Relaxed point defects in ZnMgS2 (Pna21)

Each is one defect in a periodic cell, named by the atoms that it adds and removes. Nearby atoms may have rearranged, and its site needn't be the most stable one. Unless it was free, the lattice is the bulk crystal's, which may come from another functional.

One interstitial S atom (Mg16S33Zn16, charge -2), loosely relaxed in r2SCAN+rVV10:
65
Lattice="-6.7502 -7.8166 6.3429 6.7502 -7.8166 6.3429 -6.7502 7.8166 6.3429" pbc="T T T"
Zn -0.655 -1.025 3.095
S -0.526 -0.908 5.394
S -3.989 -6.81 5.53
S -3.892 -2.975 5.451
S -0.644 -4.971 5.557
S -3.942 0.968 5.605
S 2.719 -6.67 5.779
Mg -6.115 4.85 6.194
Zn -6.206 -6.896 6.255
Mg -6.139 -2.96 6.298
Zn -6.181 1.026 6.274
Zn 0.492 -6.796 6.426
Zn -2.858 -4.872 6.437
Zn 3.941 -4.8 6.418
Zn -2.794 2.845 6.382
Mg 0.452 -2.922 6.564
Mg -2.748 -1.034 6.618
S -1.6 -2.759 7.955
S 3.903 -8.87 8.641
S -6.292 -7 8.589
S -6.381 1.072 8.612
S 0.553 -10.706 8.75
S 0.449 -6.831 8.744
S -3.123 -5.193 8.742
S 4.117 -4.926 8.735
S -6.049 -2.859 8.735
S -2.875 3.051 8.71
S -6.174 4.923 8.686
S -2.748 -8.913 8.775
S -9.356 -1.031 8.801
S 1.139 -2.987 8.956
S -3.155 -0.538 9.062
Mg -0.704 -4.671 9.319
Zn -3.72 -2.861 9.335
Zn -0.678 -1.135 9.359
Zn -3.974 -10.728 9.536
Zn 2.772 -10.73 9.483
Zn -0.545 -8.776 9.53
Mg 2.792 -6.842 9.482
Mg -7.115 -4.911 9.502
Zn -7.14 -0.937 9.492
Mg -7.488 3.023 9.483
Mg -4.107 -7.122 9.598
Zn -10.271 -3.002 9.655
Mg -4.262 1.364 9.72
S -3.854 -3.022 11.747
S -0.511 -0.974 11.745
S -0.626 -4.933 11.829
S -7.182 -0.919 11.847
S -0.612 -12.767 11.919
S -3.977 -10.793 11.883
S -0.499 -8.751 11.861
S -7.312 -4.95 11.948
S -3.98 -6.86 12.01
S -10.484 -2.996 11.971
Mg -2.819 -0.95 12.487
Zn -2.816 -4.9 12.625
Mg -6.106 -2.951 12.649
Mg -2.776 -8.851 12.716
Zn -6.225 -6.896 12.661
Mg -9.48 -0.918 12.68
S -6.298 -6.986 14.992
S -2.99 -4.848 14.965
Mg -3.99 -6.939 15.783
Mg -7.342 -4.942 15.82

One interstitial S atom (Mg16S33Zn16, charge -1, atomic moments summing to 0.7 μB), relaxed in r2SCAN+rVV10:
65
Lattice="-6.7502 -7.8166 6.3429 6.7502 -7.8166 6.3429 -6.7502 7.8166 6.3429" pbc="T T T"
S 0.551 -2.883 2.359
Zn -0.632 -0.97 3.084
S -0.464 -0.895 5.377
S -3.854 -2.958 5.532
S -3.996 -6.803 5.56
S -0.672 -4.957 5.56
S -3.94 0.943 5.593
S 2.705 -6.688 5.715
Mg -6.173 4.862 6.246
Zn -6.209 -6.827 6.297
Mg 0.583 -2.954 6.341
Mg -6.144 -2.942 6.328
Zn -6.167 1.006 6.274
Zn -2.848 2.851 6.324
Zn 0.475 -6.797 6.427
Zn -2.869 -4.897 6.377
Zn 3.939 -4.822 6.411
Mg -2.622 -1.079 6.55
S -0.927 -2.571 8.243
S 1.377 -3.858 8.51
S -6.208 -6.969 8.616
S -6.406 1.024 8.615
S -2.774 -8.888 8.738
S 3.901 -8.812 8.728
S 0.377 -6.987 8.733
S 4.206 -4.961 8.721
S -3.09 -4.937 8.703
S -2.913 3.008 8.663
S 0.593 -10.728 8.784
S -6.165 -2.846 8.765
S -3.203 -0.744 8.927
Mg -0.704 -4.818 9.37
Zn -3.976 -10.727 9.468
Zn 2.808 -10.695 9.541
Zn -0.587 -8.883 9.549
Mg -3.995 -6.978 9.548
Mg 2.712 -6.758 9.47
Zn -3.942 -2.892 9.503
Zn -7.279 -0.936 9.505
Mg -7.47 3.003 9.482
Mg -7.09 -4.934 9.564
Zn -0.901 -0.746 9.551
Mg -4.243 1.243 9.641
S -3.868 -10.782 11.792
S -0.625 -4.932 11.848
S -3.88 -2.983 11.845
S -7.231 -0.918 11.839
S -0.54 -0.916 11.825
S -0.602 -12.744 11.914
S -0.508 -8.752 11.875
S -10.589 -3 11.876
S -3.978 -6.799 11.979
S -7.338 -4.929 11.983
Mg -9.521 -0.957 12.647
Mg -2.843 -0.924 12.63
Mg -2.788 -8.806 12.681
Zn -6.217 -6.858 12.669
Zn -2.812 -4.882 12.665
Mg -6.153 -2.927 12.691
S -6.306 -6.891 15.01
S -2.978 -4.814 14.998
S -2.753 -8.841 15.123
Mg -4.012 -6.868 15.817
Mg -7.381 -4.876 15.826
Zn -3.588 -10.839 15.923

One interstitial Mg atom (Mg17S32Zn16, charge +1, atomic moments summing to 0.4 μB), loosely relaxed in r2SCAN+rVV10:
65
Lattice="-6.7502 -7.8166 6.3429 6.7502 -7.8166 6.3429 -6.7502 7.8166 6.3429" pbc="T T T"
S 0.613 -2.867 2.468
Zn -0.548 -0.974 3.183
S 2.924 -6.776 5.546
S -3.929 -2.87 5.477
S -0.493 -0.916 5.511
S -3.956 -6.778 5.637
S -4.011 1.012 5.624
S -0.615 -4.971 5.653
Zn 0.803 -6.827 6.245
Zn -2.944 -4.722 6.25
Mg 0.594 -2.928 6.323
Zn -6.203 -6.817 6.353
Zn 3.991 -4.847 6.357
Mg -6.198 -2.898 6.359
Mg -2.756 -0.928 6.357
Zn -6.22 0.987 6.375
Zn -2.817 2.872 6.361
Mg -6.199 4.857 6.384
Mg -1.662 -6.805 7.423
S -2.75 -8.809 8.698
S -6.265 -6.876 8.685
S 0.521 -6.853 8.666
S -2.833 -4.865 8.653
S 3.888 -4.844 8.676
S -6.243 0.937 8.71
S -2.853 2.998 8.677
S 0.612 -10.677 8.767
S 3.998 -8.829 8.757
S -6.129 -2.862 8.794
S 0.612 -2.84 8.757
S -2.734 -1.036 8.78
Mg -3.925 0.971 9.439
Zn 2.832 -10.704 9.475
Mg 2.844 -6.848 9.539
Mg -7.335 -4.853 9.508
Zn -3.914 -2.891 9.549
Zn -7.281 -0.972 9.536
Zn -0.527 -0.947 9.53
Mg -7.335 2.953 9.516
Zn -3.911 -10.752 9.553
Zn -0.527 -8.836 9.561
Mg -4.025 -6.86 9.56
Mg -0.538 -4.777 9.599
S -10.709 -3.117 11.806
S -0.564 -12.73 11.947
S -3.867 -10.798 11.889
S -0.544 -8.714 11.866
S -7.366 -4.923 11.948
S -3.877 -2.977 11.881
S -7.265 -0.867 11.904
S -0.442 -0.926 11.858
S -3.998 -6.786 11.978
S -0.645 -4.945 11.997
Mg -9.654 -1.144 12.528
Mg -2.814 -8.778 12.736
Zn -6.222 -6.818 12.701
Zn -2.863 -4.891 12.734
Mg -6.168 -2.929 12.67
Mg -2.721 -0.991 12.667
S -6.244 -6.87 15.028
S -2.876 -4.819 15.067
S -2.764 -8.84 15.186
Zn -3.928 -10.765 15.817
Mg -7.329 -4.863 15.85
Mg -3.976 -6.832 15.862

S in place of one Mg atom (Mg15S33Zn16, charge +2), loosely relaxed in r2SCAN+rVV10:
64
Lattice="-6.7502 -7.8166 6.3429 6.7502 -7.8166 6.3429 -6.7502 7.8166 6.3429" pbc="T T T"
S 0.622 -2.872 2.442
Zn -0.548 -1.016 3.198
S -0.538 -0.946 5.525
S -4 -6.817 5.595
S 2.747 -6.775 5.637
S -0.669 -4.91 5.614
S -4.036 -2.984 5.647
S -3.987 1.077 5.595
Zn 0.516 -6.818 6.337
Mg 0.597 -2.938 6.348
Zn -2.803 2.958 6.334
Mg -6.163 4.871 6.349
Zn -6.185 -6.962 6.388
Zn -2.827 -5.032 6.429
Zn 3.877 -4.884 6.381
S -6.093 -2.925 6.373
Mg -2.787 -0.853 6.381
Zn -6.161 1.113 6.382
S -6.048 -2.844 8.461
S -6.238 -6.933 8.702
S 0.496 -6.891 8.669
S -2.878 -4.876 8.722
S 3.862 -4.815 8.694
S -6.227 0.98 8.699
S -2.867 2.986 8.67
S 0.552 -10.7 8.809
S 3.961 -8.869 8.835
S -2.753 -8.848 8.794
S 0.61 -2.879 8.786
S -2.76 -0.996 8.793
Zn 2.753 -10.739 9.438
Mg -7.365 -4.943 9.432
Zn -3.912 -10.75 9.512
Zn -0.549 -8.777 9.508
Mg 2.777 -6.838 9.497
Mg -0.564 -4.879 9.518
Zn -0.52 -0.986 9.527
Zn -7.42 -0.762 9.531
Mg -3.948 1.003 9.55
Mg -7.355 2.99 9.511
Mg -3.973 -6.892 9.564
Zn -3.685 -2.922 9.565
S -3.868 -10.808 11.846
S -3.92 -2.982 11.846
S -7.232 -0.945 11.811
S -0.464 -8.608 11.875
S -7.348 -4.923 11.872
S -10.631 -2.971 11.873
S -0.546 -0.967 11.857
S -0.637 -12.92 11.988
S -3.994 -6.797 11.99
S -0.657 -4.914 11.958
Mg -2.806 -8.801 12.675
Zn -6.236 -6.833 12.674
Zn -2.868 -4.89 12.718
Mg -6.192 -2.961 12.701
Mg -9.523 -0.98 12.688
Mg -2.818 -0.968 12.714
S -6.274 -6.892 15.01
S -2.788 -8.86 15.106
S -2.904 -4.82 15.068
Mg -3.999 -6.858 15.827
Zn -3.942 -10.746 15.902
Mg -7.361 -4.905 15.865

S in place of one Mg atom (Mg15S33Zn16, charge -2), relaxed in r2SCAN+rVV10:
64
Lattice="-6.7502 -7.8166 6.3429 6.7502 -7.8166 6.3429 -6.7502 7.8166 6.3429" pbc="T T T"
S 0.604 -2.842 2.473
Zn -0.554 -0.915 3.182
S -3.904 -2.955 5.52
S -0.565 -0.833 5.523
S -3.677 -6.852 5.613
S 2.472 -6.82 5.62
S -0.595 -4.867 5.637
S -3.982 1.062 5.617
Zn -2.825 -4.769 6.335
Mg 0.513 -2.829 6.349
Zn -6.238 0.908 6.339
Zn -2.769 2.926 6.32
Zn -5.857 -6.851 6.355
Zn 0.329 -6.86 6.421
Mg -2.876 -0.982 6.372
Mg -6.116 4.824 6.38
Zn 3.473 -4.808 6.45
S -2.826 3.076 8.64
S 0.635 -10.635 8.708
S 4.004 -8.776 8.732
S -6.202 -6.857 8.679
S 0.468 -6.85 8.737
S -2.863 -4.752 8.7
S 3.844 -4.779 8.724
S -6.224 0.987 8.695
S -2.746 -8.803 8.846
S -6.082 -2.801 8.766
S 0.615 -2.829 8.788
S -2.72 -0.938 8.835
Mg -7.272 -4.759 9.387
Zn -3.914 -10.703 9.53
Mg -3.926 -6.775 9.522
Mg 2.777 -6.826 9.523
Mg -0.597 -4.818 9.533
Zn -7.226 -0.987 9.5
Mg -3.927 1.077 9.537
Mg -7.338 2.965 9.536
Zn 2.828 -10.681 9.582
Zn -3.956 -2.837 9.557
Zn -0.501 -0.905 9.563
Zn -0.502 -8.793 9.651
S -1.552 -13.565 11.725
S -3.971 -10.651 11.873
S -0.425 -8.825 11.917
S -7.312 -4.9 11.878
S -10.608 -2.994 11.861
S -3.725 -2.846 11.896
S -7.266 -0.972 11.857
S -0.29 -0.941 11.89
S 0.289 -12.537 11.956
S -3.957 -6.724 11.966
S -0.582 -4.939 11.967
Mg -6.049 -2.916 12.612
Mg -2.629 -0.71 12.62
Mg -2.673 -8.72 12.666
Zn -6.19 -6.779 12.692
Zn -2.8 -4.814 12.704
Mg -9.465 -1.069 12.767
S -6.206 -6.828 15.03
S -2.86 -4.778 15.036
S -2.736 -8.795 15.116
Zn -3.91 -10.656 15.874
Mg -3.921 -6.804 15.872
Mg -7.268 -4.799 15.948

S in place of one Mg atom (Mg15S33Zn16, charge -4), relaxed in r2SCAN+rVV10:
64
Lattice="-6.7502 -7.8166 6.3429 6.7502 -7.8166 6.3429 -6.7502 7.8166 6.3429" pbc="T T T"
S 0.606 -2.911 2.498
Zn -0.55 -0.985 3.214
S -3.87 -2.866 5.438
S -0.447 -0.974 5.543
S -3.957 1.019 5.523
S -4.124 -6.659 5.601
S 2.385 -7.029 5.736
S -0.666 -4.905 5.661
Zn -2.786 2.917 6.185
Zn -6.392 -6.319 6.3
Zn -2.943 -4.734 6.291
Mg 0.666 -2.992 6.342
Mg -2.772 -0.97 6.316
Zn -6.161 0.863 6.36
Mg -6.145 4.748 6.396
Zn 0.29 -6.894 6.473
S -6.692 -4.088 6.834
S -2.949 3.086 8.483
S 4.023 -8.824 8.741
S -6.247 -6.966 8.701
S -2.902 -4.753 8.682
S 3.841 -4.82 8.667
S -6.087 0.971 8.729
S -2.801 -8.787 8.832
S 0.415 -6.864 8.791
S 0.619 -2.861 8.773
S -2.682 -0.95 8.781
Mg -7.212 -4.715 9.153
Mg 2.772 -6.846 9.398
Zn -3.902 -10.714 9.532
Zn 2.803 -10.699 9.509
Mg -3.998 -6.774 9.508
Mg -0.624 -4.824 9.541
Zn -0.522 -8.843 9.608
Zn -0.493 -0.92 9.614
Zn -7.3 -0.782 9.648
Mg -7.287 2.89 9.573
Zn -3.779 -2.803 9.659
S -6.039 -2.661 9.727
Mg -3.697 1.094 9.79
S -1.55 1.771 11.165
S -7.344 -4.995 11.833
S -10.661 -2.986 11.808
S -3.793 -10.786 11.866
S -0.441 -8.792 11.882
S -3.939 -6.748 11.944
S -0.318 -1.06 11.912
S -0.562 -5.023 11.974
S -3.638 -2.948 12.013
S -7.635 -0.835 11.991
Mg -6.136 -2.825 12.263
Mg -2.684 -8.741 12.623
Zn -6.188 -6.824 12.616
Mg -2.637 -0.788 12.617
Zn -2.152 -12.278 12.736
Zn -2.75 -4.899 12.764
Mg -9.866 -0.895 12.761
S -6.171 -6.894 14.934
S -6.145 -2.857 14.933
S -2.738 -8.8 15.089
S -2.82 -4.841 15.086
Mg -7.38 -4.859 15.644
Zn -3.892 -10.724 15.821
Mg -3.952 -6.836 15.867

S in place of one Mg atom (Mg15S33Zn16, charge +1, atomic moments summing to 0.7 μB), relaxed in r2SCAN+rVV10:
64
Lattice="-6.7502 -7.8166 6.3429 6.7502 -7.8166 6.3429 -6.7502 7.8166 6.3429" pbc="T T T"
S 0.6 -2.867 2.451
Zn -0.547 -0.983 3.19
S -0.529 -0.93 5.521
S -4.027 -6.789 5.599
S 2.713 -6.801 5.628
S -0.653 -4.932 5.6
S -4.021 1.075 5.587
S -3.874 -2.965 5.727
Zn -6.255 -6.875 6.346
Zn 0.5 -6.847 6.328
Zn 3.853 -4.893 6.347
Mg 0.571 -2.945 6.34
Zn -6.241 1.026 6.326
Zn -2.832 2.956 6.314
Zn -2.802 -5.03 6.435
Mg -2.763 -0.802 6.406
Mg -6.161 4.874 6.359
S -5.823 -3.031 6.551
S -2.885 2.985 8.646
S -2.782 -8.856 8.746
S -6.24 -6.91 8.68
S 0.493 -6.886 8.654
S -2.855 -4.876 8.737
S 3.875 -4.823 8.678
S -5.964 -2.839 8.683
S -6.23 0.965 8.666
S 0.557 -10.685 8.817
S 3.964 -8.859 8.83
S 0.605 -2.876 8.777
S -2.742 -0.993 8.818
Zn 2.756 -10.728 9.439
Mg -7.342 -4.913 9.437
Zn -3.924 -10.75 9.505
Zn -0.585 -8.756 9.521
Mg -3.97 -6.892 9.544
Mg 2.77 -6.833 9.492
Mg -0.554 -4.881 9.535
Zn -0.508 -0.974 9.542
Zn -7.333 -0.86 9.481
Mg -3.958 1.001 9.541
Mg -7.348 2.963 9.498
Zn -3.713 -2.927 9.597
S -3.911 -10.804 11.837
S -0.583 -8.61 11.813
S -10.646 -2.971 11.842
S -7.257 -0.961 11.797
S -0.744 -12.919 11.912
S -7.363 -4.918 11.884
S -3.91 -2.982 11.89
S -0.528 -0.969 11.867
S -4.012 -6.784 11.977
S -0.649 -4.897 11.971
Mg -9.553 -0.969 12.648
Mg -2.823 -8.802 12.669
Zn -6.232 -6.819 12.677
Zn -2.857 -4.899 12.719
Mg -6.196 -2.953 12.715
Mg -2.804 -0.958 12.705
S -6.261 -6.884 15.01
S -2.766 -8.859 15.111
S -2.905 -4.817 15.077
Mg -3.985 -6.862 15.837
Zn -3.935 -10.749 15.864
Mg -7.375 -4.893 15.858

S in place of one Mg atom (Mg15S33Zn16, charge -1, atomic moments summing to 0.6 μB), loosely relaxed in r2SCAN+rVV10:
64
Lattice="-6.7502 -7.8166 6.3429 6.7502 -7.8166 6.3429 -6.7502 7.8166 6.3429" pbc="T T T"
S 0.631 -2.852 2.483
Zn -0.531 -0.956 3.245
S -3.914 -2.952 5.465
S 2.65 -6.856 5.611
S -4.013 -6.763 5.62
S -0.639 -4.888 5.626
S -0.518 -0.899 5.572
S -3.953 1.076 5.65
Zn -2.896 -4.802 6.338
Mg 0.592 -2.909 6.348
Zn 0.449 -6.812 6.376
Zn 3.701 -4.966 6.448
Mg -2.847 -0.984 6.355
Zn -6.19 0.961 6.352
Zn -2.771 2.959 6.376
Mg -6.137 4.799 6.387
Zn -6.147 -7.056 6.467
S 0.689 -10.554 8.57
S 0.522 -6.805 8.695
S -2.865 -4.793 8.683
S 3.885 -4.81 8.732
S -6.213 0.981 8.694
S -2.792 3.043 8.71
S -2.746 -8.818 8.805
S 4.03 -8.786 8.791
S -6.206 -6.879 8.755
S -6.108 -2.822 8.844
S 0.639 -2.818 8.791
S -2.728 -0.986 8.801
Zn -3.888 -10.721 9.54
Zn 2.831 -10.688 9.511
Zn -0.486 -8.754 9.517
Mg -7.279 -4.791 9.471
Mg -0.588 -4.806 9.513
Zn -3.943 -2.878 9.515
Zn -7.236 -0.971 9.506
Zn -0.516 -0.909 9.531
Mg -3.917 1.02 9.502
Mg -7.331 2.962 9.531
Mg -3.908 -6.81 9.55
Mg 2.795 -6.827 9.557
S -0.441 -8.709 11.81
S -7.324 -0.868 11.849
S -0.952 -13.37 11.875
S 0.017 -11.512 11.884
S -3.856 -10.81 11.887
S -7.334 -4.943 11.925
S -10.616 -2.967 11.882
S -3.804 -2.997 11.853
S -0.499 -1.051 11.878
S -3.96 -6.813 11.99
S -0.6 -4.954 11.951
Mg -6.139 -2.889 12.479
Mg -2.673 -8.803 12.675
Zn -6.184 -6.809 12.735
Zn -2.811 -4.91 12.716
Mg -2.793 -0.975 12.701
Mg -9.565 -0.937 12.712
S -2.858 -4.807 15.043
S -2.738 -8.815 15.126
S -6.239 -6.79 15.069
Mg -3.946 -6.829 15.85
Zn -3.896 -10.691 15.885
Mg -7.219 -4.653 15.888

S in place of one Mg atom (Mg15S33Zn16, charge -3, atomic moments summing to 0.7 μB), relaxed in r2SCAN+rVV10:
64
Lattice="-6.7502 -7.8166 6.3429 6.7502 -7.8166 6.3429 -6.7502 7.8166 6.3429" pbc="T T T"
S 0.623 -2.924 2.49
Zn -0.557 -1.033 3.217
S -3.916 -2.891 5.465
S -0.482 -0.974 5.543
S -4.066 -6.681 5.617
S -3.968 1.029 5.557
S 2.547 -6.864 5.715
S -0.643 -4.911 5.652
Zn -2.816 2.928 6.232
Zn -2.909 -4.731 6.292
Mg -2.806 -0.984 6.324
Zn -6.189 0.884 6.33
Zn 0.414 -6.869 6.424
Zn -6.3 -6.474 6.372
Mg 0.644 -2.974 6.356
Mg -6.152 4.789 6.389
S -6.764 -4.099 6.91
S -2.918 3.056 8.542
S -6.237 -7 8.723
S -2.885 -4.762 8.673
S 3.788 -4.825 8.728
S -6.141 0.969 8.703
S -2.779 -8.804 8.823
S 4.01 -8.833 8.76
S 0.429 -6.869 8.751
S 0.605 -2.844 8.79
S -2.698 -0.938 8.797
Mg -7.3 -4.84 9.256
Zn -3.891 -10.721 9.539
Zn 2.792 -10.71 9.532
Mg 2.748 -6.874 9.451
Mg -3.966 -6.787 9.5
Mg -0.608 -4.833 9.532
S -6.072 -2.735 9.462
Zn -0.512 -8.84 9.588
Zn -3.797 -2.824 9.608
Zn -0.504 -0.913 9.615
Zn -7.308 -0.822 9.591
Mg -7.311 2.904 9.563
Mg -3.822 1.069 9.691
S -1.285 -13.628 11.282
S -7.368 -5.005 11.846
S -10.645 -2.955 11.844
S -3.814 -10.749 11.879
S -0.435 -8.795 11.865
S -3.954 -6.744 11.935
S -0.377 -1.021 11.924
S -7.496 -0.842 11.935
S -0.579 -4.99 11.969
S -3.709 -2.942 11.953
Mg -6.154 -2.882 12.231
Mg -2.676 -8.719 12.626
Zn -6.191 -6.849 12.623
Mg -2.696 -0.832 12.65
Zn -2.779 -4.886 12.743
Mg -9.732 -0.895 12.748
Zn -2.311 -12.274 12.826
S -6.183 -6.892 14.941
S -6.116 -2.823 14.891
S -2.752 -8.804 15.095
S -2.839 -4.83 15.067
Mg -7.316 -4.805 15.589
Zn -3.919 -10.697 15.861
Mg -3.958 -6.827 15.868

Mg in place of one S atom (Mg17S31Zn16, charge +4), relaxed in r2SCAN+rVV10:
64
Lattice="-6.7502 -7.8166 6.3429 6.7502 -7.8166 6.3429 -6.7502 7.8166 6.3429" pbc="T T T"
S 0.615 -2.939 2.397
Zn -0.512 -1.072 3.175
S -3.973 -6.816 5.534
S -0.618 -5.003 5.536
S -3.81 -3.013 5.547
S -0.531 -0.966 5.496
S -4 1.035 5.65
Zn -2.838 2.959 6.239
Zn -6.168 -6.902 6.288
Zn -2.816 -4.958 6.27
Zn 3.922 -4.834 6.315
Mg 0.542 -2.987 6.296
Mg -2.803 -0.967 6.327
Zn -6.209 0.946 6.316
Mg -6.148 4.837 6.311
Zn 0.522 -6.775 6.39
S -6.232 -6.983 8.611
S -2.804 -4.962 8.624
S 3.764 -4.867 8.623
S -2.789 3.187 8.551
S -2.777 -8.819 8.744
S 0.524 -6.991 8.656
S 0.492 -2.939 8.739
S -6.182 0.741 8.749
S 4.01 -8.843 8.816
S -2.941 -1.004 8.841
S 0.642 -10.741 8.974
Mg -3.825 1.293 9.376
Zn -3.952 -10.669 9.497
Zn -0.626 -8.778 9.534
Mg -4.001 -6.88 9.515
Mg 2.75 -6.904 9.548
Mg -7.605 -5.319 9.549
Mg -0.519 -5.003 9.514
Zn -0.559 -1.029 9.521
Mg -7.324 2.908 9.453
Zn 2.978 -10.761 9.553
Zn -7.837 -0.54 9.65
Zn -3.226 -3.099 9.671
Mg -5.009 -0.934 10.602
Mg 0.579 -10.807 11.711
S -3.926 -10.835 11.807
S -10.639 -2.979 11.78
S -3.959 -2.893 11.837
S -7.195 -1.023 11.807
S -0.49 -0.98 11.82
S -4.02 0.961 11.848
S -0.646 -12.851 11.942
S -0.562 -8.732 11.873
S -4.04 -6.761 11.927
S -7.357 -4.96 11.888
S -0.623 -4.977 11.963
Mg -2.87 -8.797 12.576
Zn -6.246 -6.896 12.642
Zn -2.798 -5.011 12.724
Mg -9.615 -0.993 12.674
Mg -2.672 -0.924 12.778
Mg -6.226 -3.095 12.874
S -2.973 -8.871 15.027
S -6.372 -6.955 14.955
S -2.879 -4.881 15.013
Zn -4.062 -10.794 15.835
Mg -4.119 -6.836 15.79
Mg -7.375 -4.979 15.84

Mg in place of one S atom (Mg17S31Zn16, charge -2), relaxed in r2SCAN+rVV10:
64
Lattice="-6.7502 -7.8166 6.3429 6.7502 -7.8166 6.3429 -6.7502 7.8166 6.3429" pbc="T T T"
S 0.605 -2.856 2.472
Zn -0.527 -0.918 3.205
S -3.868 -2.982 5.511
S -0.482 -0.949 5.546
S 2.833 -6.764 5.61
S -0.591 -4.924 5.61
S -3.953 -6.789 5.697
S -3.939 1.016 5.654
Zn 4.027 -4.851 6.341
Zn -6.187 -6.794 6.437
Zn 0.618 -6.791 6.365
Zn -2.809 -4.871 6.404
Mg 0.614 -2.951 6.369
Mg -2.768 -0.997 6.421
Zn -6.169 0.999 6.389
Zn -2.794 2.889 6.429
Mg -6.132 4.88 6.379
Mg -6.134 -2.812 6.58
Zn -8.202 -3.008 8.156
S 0.492 -6.82 8.693
S 3.779 -4.922 8.703
S -2.919 -4.77 8.712
S -6.226 0.845 8.719
S 0.655 -10.668 8.766
S -2.77 -8.827 8.754
S 4.01 -8.84 8.767
S -6.269 -6.768 8.791
S 0.599 -2.875 8.82
S -2.634 -0.972 8.828
S -2.863 3.016 8.755
Zn -4.4 -2.78 9.037
Zn -0.529 -8.764 9.449
Zn -3.919 -10.699 9.547
Zn 2.869 -10.743 9.533
Mg -3.943 -6.815 9.532
Mg -3.924 0.953 9.502
Mg -7.29 2.891 9.506
Mg 2.744 -6.92 9.563
Mg -0.653 -4.835 9.553
Mg -6.774 -1.524 9.565
Zn -0.478 -0.945 9.602
Mg -7.213 -4.65 9.811
S -0.391 -8.657 11.739
S -3.858 -3.011 11.779
S -0.499 -12.745 11.934
S -3.868 -10.783 11.868
S -10.588 -3.018 11.917
S -7.149 -0.897 11.934
S -0.453 -0.91 11.944
S -3.887 -6.885 11.994
S -0.589 -4.918 11.999
S -7.302 -5.056 12.195
Mg -6.104 -2.969 12.649
Mg -9.452 -0.977 12.637
Mg -2.798 -1.021 12.638
Zn -2.859 -4.878 12.684
Mg -2.586 -8.884 12.791
Zn -6.084 -6.946 12.791
S -2.832 -4.842 15.039
S -6.172 -6.871 15.117
S -2.838 -8.821 15.252
Mg -7.289 -4.843 15.848
Zn -3.955 -10.77 15.927
Mg -3.927 -6.806 15.955

Mg in place of one S atom (Mg17S31Zn16, charge -4), relaxed in r2SCAN+rVV10:
64
Lattice="-6.7502 -7.8166 6.3429 6.7502 -7.8166 6.3429 -6.7502 7.8166 6.3429" pbc="T T T"
S 0.617 -2.886 2.508
Zn -0.588 -1.047 3.351
S -3.876 -3.053 5.294
S -3.976 -6.783 5.645
S -0.576 -4.928 5.621
S -0.653 -0.963 5.638
S 2.746 -6.702 5.676
S -3.976 0.857 5.767
Mg -6.274 -3.109 6.147
Zn -2.852 2.813 6.336
Zn 0.534 -6.836 6.422
Zn -2.834 -4.841 6.371
Mg 0.556 -2.886 6.356
Zn -6.215 0.998 6.437
Mg -6.106 4.868 6.414
Zn -6.172 -6.739 6.5
Zn 3.942 -4.84 6.477
Mg -3.933 -1.413 7.148
Zn -5.106 -3.688 8.38
Zn -7.04 -2.233 8.49
S 4.025 -8.812 8.724
S -2.84 -8.71 8.712
S 0.626 -6.865 8.744
S -2.647 -4.836 8.658
S -6.168 0.987 8.742
S -2.856 3.195 8.653
S 0.561 -10.666 8.841
S -6.363 -6.988 8.795
S 3.857 -4.881 8.796
S 0.637 -2.821 8.809
S -2.733 -0.757 9.171
Zn 2.877 -10.716 9.363
Zn -0.626 -8.683 9.45
Mg -4.04 -6.613 9.427
Mg -0.471 -4.857 9.537
Mg -7.196 -4.699 9.476
Mg -7.31 2.903 9.53
Zn -3.911 -10.578 9.576
Zn -0.479 -0.897 9.604
Mg -3.934 1.277 9.568
Mg 2.862 -6.921 9.674
Mg -4.998 -1.809 10.103
S -0.507 -8.675 11.739
S -0.745 -12.945 11.77
S -3.862 -10.749 11.913
S -3.96 -6.818 11.9
S -10.597 -3.025 11.87
S -7.123 -0.931 11.907
S -0.371 -0.921 11.945
S -7.382 -5.004 11.998
S -0.585 -4.903 11.978
S -3.897 -2.906 12.091
Zn -6.206 -6.939 12.626
Zn -2.852 -4.901 12.629
Mg -9.438 -0.969 12.581
Mg -2.703 -0.882 12.623
Mg -2.683 -8.785 12.81
Mg -6.224 -2.993 12.768
S -6.175 -6.868 14.988
S -2.828 -4.856 14.976
S -2.797 -8.772 15.207
Mg -7.34 -4.909 15.731
Zn -3.866 -10.686 15.844
Mg -3.942 -6.815 15.892

Mg in place of one S atom (Mg17S31Zn16, charge +1, atomic moments summing to 0.5 μB), relaxed in r2SCAN+rVV10:
64
Lattice="-6.7502 -7.8166 6.3429 6.7502 -7.8166 6.3429 -6.7502 7.8166 6.3429" pbc="T T T"
S 0.598 -2.887 2.451
Zn -0.518 -0.944 3.137
S -0.365 -0.963 5.469
S -0.675 -4.96 5.631
S -3.886 -2.868 5.649
S -4 0.994 5.626
S -3.99 -6.783 5.656
S 2.704 -6.791 5.658
Mg 0.615 -3.01 6.345
Mg -2.563 -0.865 6.313
Mg -6.165 4.904 6.35
Zn -6.206 -6.87 6.377
Zn 0.481 -6.865 6.371
Zn 3.878 -4.913 6.388
Zn -6.207 1.219 6.372
Zn -2.856 2.918 6.356
Zn -2.881 -4.889 6.454
Mg -5.374 -1.301 7.623
S 0.443 -6.854 8.729
S -6.288 -6.79 8.712
S 3.847 -4.865 8.704
S -6.222 0.83 8.669
S -2.919 3.017 8.683
S -2.781 -8.822 8.826
S 3.986 -8.832 8.788
S -3.028 -4.724 8.762
S 0.588 -2.897 8.781
S -2.825 -0.971 8.75
S -9.363 -1.124 8.883
S 0.598 -10.743 9.002
Mg 2.746 -6.853 9.507
Mg -3.996 -6.818 9.541
Mg -0.703 -4.824 9.498
Zn -4.352 -2.87 9.541
Zn -0.553 -1.013 9.53
Mg -7.312 2.885 9.518
Zn -3.941 -10.71 9.56
Zn 2.967 -10.731 9.579
Zn -0.595 -8.721 9.557
Mg -7.39 -4.76 9.613
Mg -3.97 1.038 9.575
Zn -7.175 -2.014 9.761
Mg 0.521 -10.91 11.509
S -0.692 -12.891 11.877
S -3.844 -10.804 11.884
S -0.679 -4.862 11.946
S -10.642 -3 11.866
S -3.979 -2.998 11.885
S -7.238 -1.011 11.942
S -0.548 -0.935 11.867
S -0.414 -8.74 12.002
S -3.904 -6.831 11.991
S -7.352 -5.028 12.08
Zn -6.107 -6.895 12.724
Zn -2.89 -4.875 12.732
Mg -9.534 -0.989 12.698
Mg -2.843 -0.988 12.671
Mg -2.756 -8.835 12.816
Mg -6.211 -3.003 12.82
S -6.143 -6.993 15.048
S -2.868 -4.856 15.078
Mg -7.408 -5.084 15.753
Zn -3.93 -10.746 15.858
Mg -3.85 -6.947 15.904
